Relaxed structures from a DFT study of the MnP-type NiSi(010) / CsCl-type IrAl(110) junction

They can include metastable forms and reference structures, such as a clean host or a free molecule. Learned potentials proposed many of the starting structures, and made any amorphous part.

The stack (44 Al, 44 Ir, 56 Ni and 56 Si atoms), relaxed in r2SCAN under constraints:
200
Lattice="10.0755 0 0 -5.2634 11.3143 0 0 0 34" pbc="T T F"
Si 0.913 1.295 6.5
Si 5.95 1.295 6.5
Ni 2.542 2.843 6.5
Ni 7.579 2.843 6.5
Ni 0.006 3.513 6.5
Ni 5.043 3.513 6.5
Si -1.673 5.056 6.5
Si 3.365 5.056 6.5
Si 0.8 6.952 6.5
Si 5.837 6.952 6.5
Ni -2.609 8.5 6.5
Ni 2.429 8.5 6.5
Ni -0.107 9.17 6.5
Ni 4.931 9.17 6.5
Si -1.786 10.713 6.5
Si 3.252 10.713 6.5
Ni 0.002 0.007 8.174
Ni 5.039 0.007 8.174
Ni 2.503 0.677 8.174
Ni 7.541 0.677 8.174
Si -0.905 2.225 8.174
Si 4.132 2.225 8.174
Si 1.568 4.121 8.174
Si 6.605 4.121 8.174
Ni -0.111 5.664 8.174
Ni 4.926 5.664 8.174
Ni -2.647 6.334 8.174
Ni 2.39 6.334 8.174
Si -1.018 7.882 8.174
Si 4.02 7.882 8.174
Si -3.583 9.778 8.174
Si 1.455 9.778 8.174
Si 0.913 1.295 9.848
Si 5.95 1.295 9.848
Ni 2.542 2.843 9.848
Ni 7.579 2.843 9.848
Ni 0.006 3.513 9.848
Ni 5.043 3.513 9.848
Si -1.673 5.056 9.848
Si 3.365 5.056 9.848
Si 0.8 6.952 9.848
Si 5.837 6.952 9.848
Ni -2.609 8.5 9.848
Ni 2.429 8.5 9.848
Ni -0.107 9.17 9.848
Ni 4.931 9.17 9.848
Si -1.786 10.713 9.848
Si 3.252 10.713 9.848
Ni 0.001 0.001 11.511
Ni 2.496 0.668 11.522
Ni 7.536 0.668 11.525
Si -0.905 2.213 11.52
Si 4.124 2.217 11.519
Si 1.57 4.12 11.527
Si 6.597 4.127 11.508
Ni -0.11 5.674 11.523
Ni 4.922 5.668 11.52
Ni -2.65 6.343 11.509
Ni 2.392 6.344 11.502
Si -1.011 7.884 11.522
Si 4.016 7.9 11.528
Si -3.584 9.773 11.525
Si 1.465 9.766 11.535
Ni -0.232 11.308 11.513
Si 0.918 1.268 13.202
Si 5.926 1.27 13.183
Ni 2.544 2.838 13.204
Ni 7.558 2.839 13.161
Ni -0.001 3.521 13.176
Ni 5.04 3.494 13.185
Si -1.692 5.059 13.17
Si 3.356 5.065 13.172
Si 0.828 6.99 13.177
Si 5.814 6.989 13.166
Ni -2.602 8.499 13.19
Ni 2.464 8.508 13.228
Ni -0.104 9.179 13.187
Ni 4.943 9.171 13.221
Si -1.81 10.694 13.203
Si 3.265 10.71 13.198
Ni 7.494 0.661 14.826
Si 4.164 2.129 14.845
Si -0.945 2.192 14.793
Si 1.596 4.217 14.805
Si 6.624 4.163 14.844
Ni -0.107 5.715 14.795
Ni 4.919 5.664 14.784
Ni -2.663 6.374 14.815
Ni 2.487 0.596 14.902
Ni 2.477 6.366 14.907
Si -1.03 7.94 14.92
Si 1.464 9.779 14.886
Ni -0.248 11.267 14.877
Ni 4.805 11.311 14.897
Si 4.097 7.941 15.009
Si -3.617 9.694 14.954
Ni 2.569 2.832 16.235
Ni -0.004 3.609 16.256
Si 0.817 1.465 16.423
Ni 7.572 2.85 16.365
Ni 5.069 3.48 16.386
Si 0.873 6.99 16.366
Si -1.632 5.131 16.468
Si 5.843 6.707 16.542
Ni 2.479 8.593 16.504
Si 3.231 10.757 16.539
Si 5.926 1.242 16.579
Si 3.47 5.077 16.638
Ni -2.602 8.347 16.623
Ni -0.047 9.209 16.568
Si -1.892 10.643 16.623
Ni 5.013 9.168 16.705
Ir 7.596 1.048 18.431
Ir 5.518 5.235 18.436
Ir 4.805 0.002 18.466
Al 2.526 1.345 18.486
Al 0.596 5.006 18.458
Ir -1.833 6.287 18.54
Al 1.722 9.888 18.537
Ir 0.175 2.418 18.565
Al 5.181 2.592 18.597
Al 7.878 3.732 18.555
Ir 2.92 3.869 18.57
Ir 0.932 7.501 18.58
Ir -3.207 10.142 18.608
Al 4.595 11.157 18.617
Al 5.975 7.774 18.72
Al -1.151 8.741 18.665
Al 2.651 8.131 20.418
Al 6.115 0.612 20.616
Al 8.83 1.845 20.617
Ir 6.546 3.128 20.641
Al 1.521 3.161 20.617
Ir -0.789 4.377 20.638
Al 4.266 4.478 20.61
Al 6.998 5.652 20.614
Ir 1.07 0.627 20.697
Ir 3.823 1.888 20.671
Ir 1.978 5.675 20.665
Al -0.298 6.881 20.664
Ir -2.505 8.181 20.749
Ir 0.305 9.424 20.714
Al 5.283 9.432 20.674
Ir 3.072 10.644 20.682
Al -1.915 10.698 20.681
Ir 4.817 6.948 20.755
Ir 4.686 0.007 22.783
Al 9.707 0 22.785
Al 2.412 1.26 22.795
Ir 7.443 1.268 22.773
Ir 0.139 2.516 22.76
Al 5.174 2.511 22.792
Ir 2.908 3.765 22.763
Al 7.948 3.768 22.784
Al 0.649 5.036 22.754
Ir 5.677 4.993 22.783
Ir -1.634 6.268 22.777
Al 3.392 6.284 22.77
Ir 1.152 7.544 22.775
Al 6.173 7.532 22.809
Al -1.099 8.798 22.806
Ir 3.914 8.802 22.795
Al 1.679 10.05 22.791
Ir -3.364 10.065 22.796
Ir 1.013 0.626 24.889
Al 6.051 0.626 24.889
Ir 3.787 1.883 24.889
Al 8.824 1.883 24.889
Al 1.522 3.14 24.889
Ir 6.56 3.14 24.889
Ir -0.742 4.397 24.889
Al 4.296 4.397 24.889
Ir 2.032 5.654 24.889
Al 7.07 5.654 24.889
Al -0.232 6.911 24.889
Ir 4.806 6.911 24.889
Ir -2.496 8.169 24.889
Al 2.542 8.169 24.889
Ir 0.278 9.426 24.889
Al 5.315 9.426 24.889
Al -1.986 10.683 24.889
Ir 3.051 10.683 24.889
Al 2.4 1.254 27
Ir 7.437 1.254 27
Ir 0.136 2.511 27
Al 5.173 2.511 27
Ir 2.909 3.769 27
Al 7.947 3.769 27
Al 0.645 5.026 27
Ir 5.683 5.026 27
Ir -1.619 6.283 27
Al 3.419 6.283 27
Ir 1.155 7.54 27
Al 6.193 7.54 27
Al -1.109 8.797 27
Ir 3.928 8.797 27
Ir -3.373 10.054 27
Al 1.664 10.054 27
Ir -0.6 11.311 27
Al 4.438 11.311 27

The stack (45 Al, 45 Ir, 55 Ni and 55 Si atoms), relaxed in r2SCAN under constraints:
200
Lattice="10.0755 0 0 -5.2634 11.3143 0 0 0 34" pbc="T T F"
Si 0.913 1.295 6.5
Si 5.95 1.295 6.5
Ni 2.542 2.843 6.5
Ni 7.579 2.843 6.5
Ni 0.006 3.513 6.5
Ni 5.043 3.513 6.5
Si -1.673 5.056 6.5
Si 3.365 5.056 6.5
Si 0.8 6.952 6.5
Si 5.837 6.952 6.5
Ni -2.609 8.5 6.5
Ni 2.429 8.5 6.5
Ni -0.107 9.17 6.5
Ni 4.931 9.17 6.5
Si -1.786 10.713 6.5
Si 3.252 10.713 6.5
Ni 0.002 0.007 8.174
Ni 5.039 0.007 8.174
Ni 2.503 0.677 8.174
Ni 7.541 0.677 8.174
Si -0.905 2.225 8.174
Si 4.132 2.225 8.174
Si 1.568 4.121 8.174
Si 6.605 4.121 8.174
Ni -0.111 5.664 8.174
Ni 4.926 5.664 8.174
Ni -2.647 6.334 8.174
Ni 2.39 6.334 8.174
Si -1.018 7.882 8.174
Si 4.02 7.882 8.174
Si -3.583 9.778 8.174
Si 1.455 9.778 8.174
Si 0.913 1.295 9.848
Si 5.95 1.295 9.848
Ni 2.542 2.843 9.848
Ni 7.579 2.843 9.848
Ni 0.006 3.513 9.848
Ni 5.043 3.513 9.848
Si -1.673 5.056 9.848
Si 3.365 5.056 9.848
Si 0.8 6.952 9.848
Si 5.837 6.952 9.848
Ni -2.609 8.5 9.848
Ni 2.429 8.5 9.848
Ni -0.107 9.17 9.848
Ni 4.931 9.17 9.848
Si -1.786 10.713 9.848
Si 3.252 10.713 9.848
Ni 0.005 0.013 11.52
Ni 5.032 0.009 11.519
Ni 2.498 0.671 11.507
Ni 7.537 0.688 11.517
Si -0.889 2.227 11.518
Si 4.119 2.215 11.504
Si 1.582 4.116 11.532
Si 6.608 4.139 11.501
Ni -0.111 5.653 11.504
Ni 4.91 5.668 11.506
Ni -2.659 6.333 11.519
Ni 2.385 6.328 11.526
Si -1.017 7.868 11.516
Si 4.016 7.879 11.524
Si -3.588 9.771 11.531
Si 1.446 9.788 11.511
Ni 7.583 2.847 13.141
Ni 5.03 3.531 13.124
Si 0.923 1.338 13.178
Si 5.922 1.322 13.194
Ni 2.565 2.85 13.208
Ni 0.022 3.526 13.196
Si -1.664 5.053 13.179
Si 3.352 5.068 13.244
Si 0.799 6.916 13.192
Si 5.813 6.925 13.204
Ni -2.613 8.48 13.181
Ni 2.408 8.524 13.166
Ni -0.099 9.128 13.181
Ni 4.919 9.166 13.202
Si -1.761 10.709 13.186
Si 3.252 10.722 13.166
Ni 7.546 0.733 14.731
Ni 5.017 0.021 14.817
Ni 0.006 0.075 14.808
Si 6.584 4.092 14.789
Ni -2.671 6.289 14.849
Ni 2.288 6.32 14.837
Si -0.99 7.785 14.83
Si 3.952 7.805 14.804
Si -3.546 9.846 14.805
Ni 2.551 0.68 14.877
Si 4.227 2.202 14.878
Si -0.98 2.335 14.934
Si 1.607 4.136 14.924
Ni -0.14 5.603 14.884
Ni 4.907 5.623 14.901
Si 1.487 9.877 14.851
Ni 4.901 9.304 16.238
Si 0.931 1.414 16.328
Ni -2.586 8.449 16.285
Ni -0.045 9.129 16.328
Ni 2.628 2.833 16.429
Si 5.658 7.13 16.433
Ni 2.437 8.518 16.373
Ni 7.398 2.825 16.542
Si -1.681 10.615 16.537
Si 3.216 10.829 16.456
Ni 0.005 3.621 16.594
Si 4.988 3.775 16.581
Si -1.894 5.022 16.591
Si 0.756 6.912 16.575
Al 5.991 1.921 18.443
Al 1.64 4.434 18.402
Al -4.86 10.743 18.438
Ir 8.162 0.69 18.522
Ir 6.652 4.539 18.545
Ir -0.643 5.685 18.5
Al 4.274 5.755 18.476
Al -2.911 7.036 18.52
Ir 0.056 10.778 18.538
Al 3.189 0.864 18.558
Ir 0.877 1.933 18.573
Al -1.313 3.159 18.605
Ir 3.923 3.314 18.648
Ir 2.032 6.931 18.603
Ir 4.8 8.168 18.551
Al -0.299 8.255 18.559
Al 2.403 9.489 18.557
Ir -2.577 9.588 18.597
Al 6.845 0.078 20.61
Al -0.45 1.322 20.65
Al -3.938 8.889 20.629
Ir 3.872 10.138 20.647
Al -1.157 10.166 20.645
Ir 1.826 0.106 20.683
Ir 4.626 1.366 20.706
Al 2.362 2.615 20.651
Ir 7.396 2.587 20.705
Ir 0.123 3.849 20.694
Al 5.19 3.88 20.703
Al -2.116 5.111 20.658
Ir 2.896 5.111 20.717
Al 0.653 6.36 20.669
Ir 5.69 6.366 20.675
Ir -1.63 7.62 20.676
Al 3.405 7.626 20.655
Ir 1.11 8.888 20.692
Al 3.234 0.718 22.788
Ir 8.273 0.705 22.778
Ir 0.975 1.97 22.787
Al 6.015 1.971 22.808
Al -1.275 3.227 22.792
Ir 3.757 3.231 22.797
Al 1.497 4.487 22.799
Ir 6.543 4.493 22.79
Ir -0.765 5.749 22.782
Al 4.273 5.747 22.792
Al -3.035 7.004 22.793
Ir 2.007 7.008 22.789
Al -0.264 8.263 22.802
Ir 4.776 8.263 22.771
Ir -2.536 9.514 22.765
Al 2.506 9.52 22.789
Al -4.803 10.775 22.785
Ir 0.235 10.776 22.779
Ir 1.857 0.091 24.894
Al 6.895 0.091 24.894
Al -0.407 1.348 24.894
Ir 4.631 1.348 24.894
Al 2.366 2.605 24.894
Ir 7.404 2.605 24.894
Ir 0.102 3.862 24.894
Al 5.14 3.862 24.894
Al -2.162 5.119 24.894
Ir 2.876 5.119 24.894
Al 0.612 6.376 24.894
Ir 5.65 6.376 24.894
Ir -1.652 7.634 24.894
Al 3.386 7.634 24.894
Al -3.916 8.891 24.894
Ir 1.122 8.891 24.894
Al -1.142 10.148 24.894
Ir 3.895 10.148 24.894
Al 3.244 0.719 27.005
Ir 8.281 0.719 27.005
Ir 0.98 1.976 27.005
Al 6.017 1.976 27.005
Al -1.284 3.234 27.005
Ir 3.753 3.234 27.005
Al 1.489 4.491 27.005
Ir 6.527 4.491 27.005
Ir -0.775 5.748 27.005
Al 4.263 5.748 27.005
Al -3.039 7.005 27.005
Ir 1.999 7.005 27.005
Al -0.265 8.262 27.005
Ir 4.772 8.262 27.005
Ir -2.529 9.519 27.005
Al 2.508 9.519 27.005
Al -4.793 10.776 27.005
Ir 0.244 10.776 27.005

One of the parted halves (56 Ni and 56 Si atoms), relaxed in r2SCAN with the first 48 atoms held:
112
Lattice="10.0755 0 0 -5.2634 11.3143 0 0 0 34" pbc="T T F"
Si 0.913 1.295 6.5
Si 5.95 1.295 6.5
Ni 2.542 2.843 6.5
Ni 7.579 2.843 6.5
Ni 0.006 3.513 6.5
Ni 5.043 3.513 6.5
Si -1.673 5.056 6.5
Si 3.365 5.056 6.5
Si 0.8 6.952 6.5
Si 5.837 6.952 6.5
Ni -2.609 8.5 6.5
Ni 2.429 8.5 6.5
Ni -0.107 9.17 6.5
Ni 4.931 9.17 6.5
Si -1.786 10.713 6.5
Si 3.252 10.713 6.5
Ni 0.002 0.007 8.174
Ni 5.039 0.007 8.174
Ni 2.503 0.677 8.174
Ni 7.541 0.677 8.174
Si -0.905 2.225 8.174
Si 4.132 2.225 8.174
Si 1.568 4.121 8.174
Si 6.605 4.121 8.174
Ni -0.111 5.664 8.174
Ni 4.926 5.664 8.174
Ni -2.647 6.334 8.174
Ni 2.39 6.334 8.174
Si -1.018 7.882 8.174
Si 4.02 7.882 8.174
Si -3.583 9.778 8.174
Si 1.455 9.778 8.174
Si 0.913 1.295 9.848
Si 5.95 1.295 9.848
Ni 2.542 2.843 9.848
Ni 7.579 2.843 9.848
Ni 0.006 3.513 9.848
Ni 5.043 3.513 9.848
Si -1.673 5.056 9.848
Si 3.365 5.056 9.848
Si 0.8 6.952 9.848
Si 5.837 6.952 9.848
Ni -2.609 8.5 9.848
Ni 2.429 8.5 9.848
Ni -0.107 9.17 9.848
Ni 4.931 9.17 9.848
Si -1.786 10.713 9.848
Si 3.252 10.713 9.848
Ni 5.03 0.009 11.522
Ni 10.068 0.01 11.522
Ni 2.494 0.674 11.521
Ni 7.532 0.674 11.52
Si -0.903 2.211 11.505
Si 4.135 2.211 11.505
Si 1.57 4.132 11.506
Si 6.608 4.132 11.506
Ni -0.12 5.667 11.522
Ni 4.918 5.667 11.522
Ni -2.657 6.331 11.521
Ni 2.381 6.331 11.52
Si -1.016 7.868 11.505
Si 4.022 7.868 11.505
Si -3.58 9.789 11.507
Si 1.457 9.79 11.506
Si 0.911 1.301 13.199
Si 5.95 1.302 13.198
Ni 2.543 2.841 13.152
Ni 7.581 2.841 13.153
Ni 0.006 3.513 13.153
Ni 5.043 3.513 13.152
Si 3.36 5.05 13.202
Si -1.677 5.05 13.203
Si 0.798 6.959 13.198
Si 5.837 6.96 13.198
Ni -2.607 8.499 13.154
Ni 2.431 8.498 13.15
Ni -0.107 9.17 13.152
Ni 4.931 9.171 13.153
Si -1.791 10.707 13.203
Si 3.247 10.708 13.203
Si -0.92 2.215 14.847
Si 4.12 2.216 14.845
Si 1.553 4.124 14.845
Si 6.589 4.124 14.845
Si -1.03 7.873 14.847
Si 4.005 7.873 14.845
Si -3.598 9.782 14.846
Si 1.439 9.779 14.845
Ni 0.003 0.016 14.855
Ni 5.042 0.016 14.85
Ni 2.503 0.66 14.867
Ni 7.539 0.658 14.869
Ni -0.109 5.674 14.853
Ni 4.928 5.674 14.852
Ni -2.648 6.317 14.867
Ni 2.39 6.316 14.865
Ni 2.563 2.846 16.361
Ni 7.598 2.845 16.36
Ni 0.034 3.498 16.38
Ni 5.071 3.497 16.381
Ni -2.587 8.504 16.361
Ni 2.45 8.5 16.362
Ni -0.077 9.154 16.382
Ni 4.958 9.155 16.381
Si 0.876 1.384 16.477
Si 5.908 1.382 16.48
Si -1.682 4.958 16.467
Si 3.356 4.962 16.469
Si 0.762 7.038 16.481
Si 5.799 7.042 16.477
Si -1.791 10.618 16.468
Si 3.242 10.615 16.469

One of the parted halves (45 Al and 45 Ir atoms), relaxed in r2SCAN with the first 36 atoms held:
90
Lattice="10.0755 0 0 -5.2634 11.3143 0 0 0 34" pbc="T T F"
Ir 2.183 0.107 24.959
Al 7.221 0.107 24.959
Al -0.081 1.364 24.959
Ir 4.956 1.364 24.959
Al 2.692 2.621 24.959
Ir 7.73 2.621 24.959
Ir 0.428 3.878 24.959
Al 5.466 3.878 24.959
Al -1.836 5.135 24.959
Ir 3.202 5.135 24.959
Al 0.938 6.392 24.959
Ir 5.976 6.392 24.959
Ir -1.326 7.65 24.959
Al 3.712 7.65 24.959
Al -3.59 8.907 24.959
Ir 1.448 8.907 24.959
Al -0.817 10.164 24.959
Ir 4.221 10.164 24.959
Al 3.57 0.735 27.071
Ir 8.607 0.735 27.071
Ir 1.306 1.992 27.071
Al 6.343 1.992 27.071
Al -0.959 3.25 27.071
Ir 4.079 3.25 27.071
Al 1.815 4.507 27.071
Ir 6.853 4.507 27.071
Ir -0.449 5.764 27.071
Al 4.589 5.764 27.071
Al -2.713 7.021 27.071
Ir 2.325 7.021 27.071
Al 0.061 8.278 27.071
Ir 5.098 8.278 27.071
Ir -2.203 9.535 27.071
Al 2.834 9.535 27.071
Al -4.467 10.792 27.071
Ir 0.57 10.792 27.071
Al 3.569 0.735 18.484
Al 6.344 1.992 18.484
Al -0.958 3.25 18.484
Al 1.816 4.506 18.484
Al 4.589 5.763 18.485
Al -2.712 7.021 18.484
Al 0.06 8.278 18.484
Al 2.835 9.535 18.485
Al -4.467 10.792 18.484
Ir 8.608 0.735 18.714
Ir 1.305 1.992 18.713
Ir 4.08 3.249 18.713
Ir 6.853 4.506 18.714
Ir -0.448 5.764 18.713
Ir 2.325 7.02 18.713
Ir 5.099 8.278 18.714
Ir -2.203 9.535 18.713
Ir 0.57 10.792 18.713
Al 7.221 0.106 20.697
Al -0.081 1.364 20.697
Al 2.693 2.621 20.697
Al 5.466 3.878 20.697
Al -1.835 5.135 20.697
Al 0.938 6.392 20.697
Al 3.712 7.649 20.697
Al -3.59 8.906 20.697
Al -0.816 10.164 20.697
Ir 2.183 0.106 20.789
Ir 4.957 1.363 20.789
Ir 7.73 2.621 20.789
Ir 0.429 3.878 20.789
Ir 3.202 5.135 20.789
Ir 5.976 6.392 20.789
Ir -1.326 7.649 20.79
Ir 1.448 8.906 20.789
Ir 4.221 10.163 20.789
Al 3.57 0.735 22.847
Al 6.343 1.992 22.847
Al -0.958 3.249 22.847
Al 1.815 4.506 22.847
Al 4.589 5.764 22.847
Al -2.713 7.021 22.847
Al 0.061 8.278 22.847
Al 2.834 9.535 22.847
Al -4.467 10.792 22.847
Ir 8.607 0.735 22.86
Ir 1.306 1.992 22.86
Ir 4.079 3.249 22.86
Ir 6.853 4.507 22.86
Ir -0.449 5.764 22.86
Ir 2.325 7.021 22.86
Ir 5.099 8.278 22.86
Ir -2.203 9.535 22.86
Ir 0.57 10.792 22.86
